Relaxed structures from a DFT study of Ti on Si's site at the 30° Shockley partial in Si (Fd-3m)

They can include metastable forms and reference structures, such as a clean host or a free molecule. Learned potentials proposed many of the starting structures, and made any amorphous part.

The defect in the dipole's cell (Si575Ti, charge -1, net moment 1 μB), relaxed in r2SCAN:
576
Lattice="20.5541 -18.8822 0.9265 19.5229 18.8822 -0.7957 0 0 15.3992" pbc="T T T"
Si 11.995 9.029 -0.313
Si 27.567 9.821 -0.267
Si 16.499 5.888 -0.151
Si 25.381 6.668 -0.181
Si 25.362 9.017 -0.188
Si 14.235 9.81 -0.199
Si 14.264 12.178 -0.176
Si 21.014 2.744 -0.054
Si 16.549 3.532 -0.087
Si 23.22 3.538 -0.083
Si 23.168 5.888 -0.132
Si 18.725 6.669 -0.126
Si 18.708 9.025 -0.138
Si 20.931 9.809 -0.136
Si 20.941 12.165 -0.105
Si 23.161 12.949 -0.132
Si 16.506 12.954 -0.113
Si 23.197 15.306 -0.064
Si 16.57 15.313 -0.04
Si 18.809 16.108 -0.015
Si 12.378 -0.414 0.14
Si 14.549 0.388 0.066
Si 21.112 0.39 0.052
Si 12.42 -2.781 0.265
Si 28.097 -6.665 0.426
Si 10.288 -6.038 0.435
Si 10.283 -3.73 0.436
Si 30.382 -3.44 0.446
Si 30.333 -5.835 0.513
Si 8.049 -6.73 0.555
Si 5.879 -2.773 0.672
Si 32.642 -2.723 0.817
Si 5.952 -0.392 0.851
Si 3.788 0.412 0.943
Si 39.552 -0.405 1.068
Si 37.36 0.396 1.12
Si 4.064 2.767 1.165
Si 6.333 3.534 1.246
Si 32.81 -0.381 1.279
Si 6.378 5.899 1.323
Si 33.109 3.601 1.429
Si 33.131 5.941 1.476
Si 8.629 6.649 1.522
Si 30.9 2.86 1.642
Si 28.698 6.711 1.604
Si 28.687 9.049 1.629
Si 10.88 9.841 1.586
Si 9.185 -0.626 1.718
Si 10.95 2.692 1.682
Si 13.136 5.879 1.683
Si 26.502 5.889 1.731
Si 15.358 9.03 1.739
Si 24.254 9.798 1.748
Si 24.34 2.746 1.842
Si 13.173 3.515 1.763
Si 26.542 3.536 1.78
Si 19.841 5.882 1.808
Si 15.367 6.668 1.759
Si 22.057 6.668 1.795
Si 22.037 9.02 1.785
Si 17.591 9.811 1.784
Si 24.255 12.147 1.775
Si 17.61 12.17 1.815
Si 19.84 12.955 1.83
Si 28.798 -0.438 1.932
Si 24.469 0.397 1.916
Si 17.677 2.744 1.86
Si 19.894 3.528 1.862
Si 19.893 15.312 1.903
Si 22.117 16.108 1.885
Si 15.593 -0.401 2.04
Si 22.265 -0.397 1.967
Si 11.245 0.365 2.037
Si 17.798 0.391 2
Si 17.963 -16.117 2.095
Si 20.188 -15.319 2.079
Si 20.173 -3.531 2.112
Si 15.72 -2.756 2.127
Si 22.388 -2.749 2.112
Si 20.238 -12.963 2.152
Si 15.819 -12.16 2.204
Si 22.467 -12.178 2.17
Si 15.822 -9.811 2.229
Si 22.486 -9.82 2.199
Si 18.037 -9.026 2.193
Si 24.713 -9.031 2.249
Si 18.017 -6.672 2.18
Si 24.722 -6.67 2.229
Si 13.569 -5.909 2.242
Si 20.234 -5.886 2.171
Si 13.524 -3.556 2.192
Ti 26.954 -3.433 2.173
Si 30.857 0.595 2.245
Si 11.386 -9.07 2.347
Si 26.969 -5.953 2.347
Si 9.17 -2.886 2.328
Si 29.205 -9.852 2.409
Si 11.375 -6.731 2.37
Si 29.331 -2.725 2.384
Si 31.458 -6.659 2.472
Si 6.944 -5.958 2.499
Si 6.962 -3.62 2.547
Si 33.707 -5.907 2.668
Si 33.761 -3.542 2.745
Si 7.256 0.366 2.699
Si 36.024 -2.775 2.82
Si 2.717 -0.405 2.861
Si 0.527 0.401 2.913
Si 36.285 -0.418 3.038
Si 34.116 0.381 3.127
Si 7.477 2.707 3.153
Si 34.196 2.76 3.305
Si 32.024 6.709 3.421
Si 9.748 3.432 3.538
Si 29.784 3.702 3.534
Si 9.754 5.823 3.482
Si 29.784 6.012 3.539
Si 11.995 9.029 3.539
Si 11.989 6.648 3.582
Si 27.582 9.806 3.582
Si 14.316 2.735 3.729
Si 27.646 2.745 3.701
Si 16.493 5.884 3.7
Si 23.178 5.885 3.717
Si 18.72 6.667 3.725
Si 25.392 6.67 3.665
Si 18.707 9.024 3.711
Si 25.368 9.02 3.661
Si 14.234 9.813 3.654
Si 20.93 9.81 3.713
Si 14.259 12.182 3.681
Si 20.947 12.167 3.743
Si 16.5 12.955 3.744
Si 23.17 12.951 3.716
Si 27.679 0.372 3.825
Si 21.022 2.743 3.795
Si 16.542 3.526 3.765
Si 23.229 3.533 3.766
Si 16.557 15.315 3.822
Si 23.218 15.309 3.78
Si 18.795 16.109 3.842
Si 18.952 -0.396 3.916
Si 25.497 -0.402 3.9
Si 14.436 0.385 3.948
Si 21.156 0.389 3.891
Si 21.276 -16.113 3.997
Si 16.879 -15.316 4.044
Si 23.518 -15.318 4.023
Si 19.048 -2.75 4.026
Si 12.224 -0.431 4.047
Si 16.916 -12.96 4.11
Si 23.577 -12.959 4.098
Si 19.135 -12.172 4.085
Si 19.145 -9.815 4.115
Si 21.368 -9.031 4.119
Si 21.354 -6.674 4.105
Si 16.901 -5.894 4.105
Si 23.578 -5.892 4.133
Si 16.842 -3.541 4.051
Si 23.488 -3.535 4.083
Si 12.413 -2.778 4.123
Si 25.82 -12.182 4.165
Si 12.507 -9.841 4.242
Si 25.851 -9.813 4.186
Si 14.711 -9.033 4.163
Si 14.692 -6.684 4.155
Si 25.682 -2.737 4.186
Si 28.105 -9.065 4.328
Si 28.116 -6.7 4.279
Si 10.245 -5.919 4.292
Si 10.224 -3.557 4.3
Si 30.445 -3.467 4.349
Si 8.046 -6.73 4.406
Si 30.35 -5.856 4.373
Si 5.92 -2.792 4.514
Si 6.132 -0.43 4.638
Si 32.696 -2.746 4.703
Si 3.925 0.393 4.746
Si 30.923 0.593 4.7
Si 32.984 -0.404 5.03
Si 39.492 -0.405 4.958
Si 37.297 0.396 5.022
Si 4.083 2.757 5.004
Si 6.346 3.521 5.08
Si 6.387 5.889 5.164
Si 33.127 3.605 5.251
Si 33.136 5.942 5.322
Si 30.928 2.847 5.362
Si 8.638 6.631 5.378
Si 10.883 9.833 5.444
Si 10.921 2.678 5.547
Si 13.126 5.868 5.537
Si 28.695 6.713 5.501
Si 28.687 9.051 5.502
Si 13.157 3.5 5.617
Si 26.538 3.536 5.626
Si 26.498 5.89 5.586
Si 15.36 6.661 5.609
Si 22.059 6.667 5.64
Si 15.357 9.024 5.588
Si 22.037 9.018 5.633
Si 17.591 9.806 5.633
Si 24.253 9.795 5.596
Si 24.251 12.144 5.628
Si 28.977 -0.376 5.677
Si 17.681 2.745 5.706
Si 24.333 2.754 5.705
Si 19.897 3.528 5.709
Si 19.843 5.883 5.654
Si 17.615 12.166 5.662
Si 19.844 12.956 5.676
Si 19.901 15.313 5.746
Si 22.128 16.109 5.725
Si 15.629 -0.402 5.845
Si 22.239 -0.403 5.849
Si 17.824 0.392 5.821
Si 24.431 0.404 5.816
Si 20.181 -15.317 5.936
Si 17.953 -16.116 5.955
Si 20.236 -12.959 6.004
Si 15.823 -12.159 6.049
Si 22.466 -12.17 6.022
Si 22.489 -9.811 6.048
Si 18.036 -9.027 6.044
Si 18.012 -6.674 6.034
Si 20.227 -5.89 6.023
Si 13.53 -3.56 6.04
Si 20.148 -3.536 5.975
Si 15.726 -2.757 5.969
Si 22.355 -2.757 5.977
Si 11.087 0.346 5.987
Si 15.821 -9.81 6.079
Si 24.724 -9.03 6.098
Si 24.718 -6.667 6.072
Si 13.575 -5.913 6.084
Si 26.925 -3.524 6.07
Si 29.165 -2.702 6.136
Si 11.387 -9.073 6.172
Si 11.378 -6.736 6.171
Si 26.958 -5.889 6.152
Si 29.213 -9.876 6.272
Si 31.459 -6.668 6.333
Si 9.142 -2.876 6.305
Si 6.937 -5.962 6.353
Si 6.944 -3.624 6.424
Si 33.704 -5.906 6.533
Si 33.776 -3.539 6.635
Si 36.024 -2.767 6.695
Si 2.779 -0.403 6.658
Si 0.586 0.401 6.723
Si 7.09 0.394 6.652
Si 36.155 -0.4 6.937
Si 9.14 -0.623 6.961
Si 33.944 0.42 7.042
Si 7.448 2.724 7.024
Si 34.158 2.781 7.164
Si 9.749 5.82 7.343
Si 32.027 6.71 7.269
Si 9.734 3.435 7.399
Si 29.848 3.533 7.369
Si 29.829 5.896 7.38
Si 11.987 6.644 7.436
Si 11.998 9.024 7.392
Si 27.567 9.82 7.431
Si 27.656 2.756 7.546
Si 16.499 5.888 7.548
Si 25.382 6.666 7.516
Si 25.362 9.016 7.511
Si 14.238 9.806 7.505
Si 14.268 12.173 7.53
Si 27.846 0.409 7.62
Si 14.328 2.735 7.574
Si 21.014 2.742 7.647
Si 16.547 3.532 7.611
Si 23.22 3.539 7.62
Si 23.168 5.889 7.57
Si 18.724 6.67 7.572
Si 18.708 9.026 7.56
Si 20.93 9.812 7.561
Si 20.942 12.167 7.593
Si 23.162 12.95 7.567
Si 16.509 12.952 7.591
Si 23.199 15.306 7.634
Si 25.631 -0.402 7.707
Si 16.581 15.311 7.672
Si 18.817 16.109 7.69
Si 21.29 -16.113 7.84
Si 12.376 -0.415 7.839
Si 18.908 -0.397 7.778
Si 14.547 0.387 7.765
Si 21.113 0.388 7.753
Si 16.86 -15.318 7.899
Si 23.53 -15.32 7.864
Si 23.582 -12.961 7.941
Si 19.131 -12.172 7.937
Si 16.826 -3.539 7.909
Si 23.532 -3.533 7.904
Si 19.03 -2.751 7.885
Si 16.908 -12.96 7.962
Si 25.825 -12.19 8.009
Si 19.147 -9.815 7.965
Si 25.848 -9.82 8.035
Si 14.705 -9.037 8.014
Si 21.371 -9.029 7.97
Si 14.681 -6.687 8.008
Si 21.356 -6.671 7.953
Si 16.89 -5.893 7.958
Si 23.584 -5.891 7.981
Si 12.416 -2.782 7.963
Si 25.767 -2.753 7.95
Si 12.492 -9.825 8.093
Si 28.091 -6.661 8.112
Si 10.288 -6.039 8.134
Si 10.28 -3.731 8.134
Si 28.09 -9.043 8.157
Si 30.328 -5.838 8.212
Si 30.333 -3.444 8.151
Si 8.048 -6.73 8.254
Si 5.881 -2.773 8.371
Si 32.608 -2.721 8.537
Si 5.952 -0.392 8.55
Si 3.789 0.412 8.642
Si 39.554 -0.404 8.769
Si 37.362 0.399 8.821
Si 4.065 2.767 8.865
Si 6.333 3.533 8.946
Si 32.823 -0.378 8.982
Si 6.378 5.898 9.023
Si 33.113 3.605 9.131
Si 33.132 5.943 9.177
Si 8.628 6.648 9.225
Si 30.903 2.868 9.345
Si 28.699 6.711 9.302
Si 28.687 9.049 9.327
Si 10.878 9.841 9.286
Si 9.184 -0.627 9.417
Si 10.951 2.687 9.383
Si 13.138 5.875 9.384
Si 26.503 5.892 9.43
Si 15.362 9.027 9.441
Si 24.255 9.799 9.446
Si 24.345 2.745 9.538
Si 13.173 3.513 9.463
Si 26.546 3.539 9.477
Si 19.839 5.885 9.505
Si 15.369 6.666 9.459
Si 22.053 6.679 9.489
Si 22.035 9.027 9.482
Si 17.593 9.809 9.484
Si 24.256 12.148 9.473
Si 17.615 12.168 9.516
Si 19.843 12.955 9.53
Si 28.826 -0.383 9.635
Si 24.477 0.389 9.617
Si 17.674 2.746 9.558
Si 19.89 3.53 9.559
Si 19.903 15.312 9.603
Si 22.124 16.109 9.585
Si 15.589 -0.401 9.739
Si 22.27 -0.399 9.667
Si 11.246 0.362 9.737
Si 17.793 0.393 9.697
Si 17.965 -16.114 9.796
Si 20.19 -15.317 9.779
Si 20.176 -3.533 9.809
Si 15.708 -2.755 9.826
Si 22.397 -2.753 9.812
Si 20.241 -12.959 9.851
Si 15.82 -12.159 9.903
Si 22.471 -12.174 9.87
Si 15.822 -9.81 9.929
Si 22.489 -9.814 9.899
Si 18.038 -9.026 9.893
Si 24.722 -9.035 9.948
Si 18.016 -6.672 9.879
Si 24.711 -6.672 9.927
Si 13.568 -5.91 9.942
Si 20.233 -5.888 9.87
Si 13.515 -3.556 9.891
Si 26.9 -3.523 9.919
Si 11.386 -9.07 10.046
Si 26.945 -5.888 10.012
Si 9.169 -2.886 10.027
Si 29.129 -2.708 10.009
Si 30.888 0.609 9.959
Si 29.202 -9.85 10.112
Si 11.373 -6.732 10.07
Si 31.451 -6.657 10.173
Si 6.944 -5.958 10.198
Si 6.962 -3.619 10.246
Si 33.703 -5.906 10.368
Si 33.75 -3.54 10.446
Si 7.256 0.366 10.399
Si 36.02 -2.774 10.521
Si 2.719 -0.404 10.561
Si 0.529 0.403 10.613
Si 36.291 -0.418 10.74
Si 34.124 0.381 10.831
Si 7.477 2.707 10.854
Si 34.198 2.762 11.007
Si 32.026 6.712 11.121
Si 9.749 3.429 11.237
Si 29.788 3.712 11.236
Si 9.756 5.819 11.179
Si 29.785 6.02 11.239
Si 11.996 9.028 11.237
Si 11.99 6.647 11.28
Si 27.582 9.807 11.281
Si 14.316 2.734 11.429
Si 27.648 2.766 11.406
Si 23.221 3.553 11.447
Si 16.494 5.883 11.4
Si 23.174 5.9 11.406
Si 18.72 6.667 11.424
Si 25.391 6.674 11.363
Si 18.708 9.024 11.411
Si 25.368 9.023 11.36
Si 14.235 9.813 11.352
Si 20.931 9.812 11.413
Si 14.26 12.182 11.378
Si 20.949 12.168 11.443
Si 16.502 12.955 11.441
Si 23.171 12.951 11.416
Si 27.691 0.399 11.531
Si 21.019 2.747 11.49
Si 16.541 3.526 11.465
Si 16.566 15.315 11.514
Si 23.222 15.309 11.481
Si 18.802 16.109 11.537
Si 18.947 -0.393 11.61
Si 25.515 -0.393 11.596
Si 14.435 0.384 11.648
Si 21.15 0.393 11.585
Si 21.277 -16.112 11.697
Si 16.882 -15.314 11.744
Si 23.519 -15.317 11.723
Si 16.834 -3.541 11.744
Si 19.036 -2.748 11.713
Si 12.224 -0.432 11.748
Si 16.917 -12.958 11.81
Si 23.577 -12.957 11.798
Si 19.137 -12.17 11.786
Si 19.147 -9.813 11.815
Si 21.371 -9.029 11.821
Si 21.353 -6.671 11.806
Si 16.901 -5.893 11.805
Si 23.579 -5.891 11.837
Si 23.523 -3.534 11.766
Si 12.41 -2.778 11.824
Si 25.75 -2.743 11.8
Si 25.82 -12.181 11.865
Si 12.507 -9.838 11.942
Si 25.846 -9.813 11.89
Si 14.712 -9.032 11.863
Si 14.692 -6.683 11.855
Si 28.087 -9.034 12.01
Si 28.088 -6.65 11.974
Si 10.244 -5.918 11.992
Si 10.222 -3.557 12.001
Si 30.342 -3.451 12.006
Si 8.046 -6.729 12.106
Si 30.332 -5.84 12.062
Si 5.923 -2.792 12.215
Si 6.133 -0.429 12.338
Si 32.633 -2.737 12.367
Si 3.926 0.394 12.446
Si 30.93 0.607 12.415
Si 32.983 -0.405 12.728
Si 39.495 -0.405 12.658
Si 37.301 0.397 12.723
Si 4.084 2.758 12.704
Si 6.347 3.523 12.779
Si 6.386 5.892 12.865
Si 33.13 3.609 12.952
Si 33.138 5.946 13.022
Si 30.929 2.86 13.068
Si 8.636 6.641 13.064
Si 10.879 9.841 13.133
Si 10.921 2.679 13.247
Si 13.127 5.868 13.236
Si 28.695 6.719 13.202
Si 28.687 9.055 13.202
Si 13.157 3.5 13.317
Si 26.536 3.547 13.33
Si 26.498 5.898 13.287
Si 15.361 6.661 13.309
Si 22.059 6.668 13.339
Si 15.358 9.024 13.287
Si 22.037 9.019 13.333
Si 17.591 9.806 13.332
Si 24.254 9.796 13.296
Si 24.252 12.144 13.329
Si 28.978 -0.361 13.387
Si 17.682 2.745 13.405
Si 24.323 2.786 13.377
Si 19.897 3.53 13.407
Si 19.843 5.884 13.353
Si 17.615 12.166 13.361
Si 19.844 12.955 13.376
Si 19.901 15.312 13.444
Si 22.128 16.109 13.424
Si 15.628 -0.402 13.544
Si 22.232 -0.392 13.539
Si 17.823 0.393 13.519
Si 24.41 0.451 13.481
Si 20.183 -15.315 13.636
Si 20.144 -3.533 13.648
Si 22.347 -2.749 13.649
Si 17.955 -16.115 13.655
Si 20.237 -12.957 13.705
Si 15.824 -12.157 13.749
Si 22.467 -12.167 13.723
Si 18.037 -9.025 13.744
Si 18.014 -6.673 13.733
Si 20.23 -5.887 13.724
Si 13.531 -3.559 13.74
Si 15.726 -2.756 13.667
Si 11.088 0.347 13.688
Si 15.822 -9.808 13.779
Si 22.49 -9.807 13.751
Si 24.724 -9.024 13.803
Si 24.719 -6.659 13.781
Si 13.575 -5.911 13.785
Si 26.903 -3.49 13.768
Si 11.387 -9.071 13.872
Si 11.379 -6.734 13.871
Si 26.951 -5.861 13.875
Si 29.151 -2.688 13.856
Si 29.208 -9.862 13.953
Si 31.452 -6.658 14.028
Si 9.143 -2.875 14.007
Si 6.938 -5.961 14.054
Si 6.944 -3.624 14.126
Si 33.7 -5.899 14.222
Si 33.764 -3.531 14.297
Si 36.018 -2.765 14.371
Si 2.78 -0.403 14.358
Si 0.587 0.401 14.423
Si 7.091 0.395 14.353
Si 36.154 -0.401 14.633
Si 9.14 -0.622 14.662
Si 33.942 0.415 14.744
Si 7.448 2.726 14.724
Si 34.157 2.778 14.863
Si 9.747 5.829 15.035
Si 32.027 6.712 14.969
Si 9.733 3.441 15.095
Si 29.843 3.54 15.073
Si 29.828 5.9 15.081
Si 11.985 6.65 15.132
Si 27.653 2.755 15.249
Si 27.829 0.407 15.322
Si 14.33 2.735 15.274
Si 25.583 -0.331 15.355
Si 21.29 -16.113 15.54
Si 18.909 -0.397 15.476
Si 16.859 -15.319 15.598
Si 23.53 -15.319 15.563
Si 23.584 -12.959 15.641
Si 19.13 -12.172 15.637
Si 16.835 -3.538 15.603
Si 23.485 -3.516 15.577
Si 19.041 -2.751 15.576
Si 25.651 -2.642 15.552
Si 16.908 -12.961 15.662
Si 25.826 -12.184 15.71
Si 19.147 -9.813 15.665
Si 25.852 -9.813 15.738
Si 14.706 -9.036 15.714
Si 21.371 -9.025 15.672
Si 14.682 -6.686 15.708
Si 21.364 -6.665 15.655
Si 16.892 -5.892 15.657
Si 23.59 -5.874 15.687
Si 12.493 -9.824 15.793
Si 28.098 -9.042 15.845
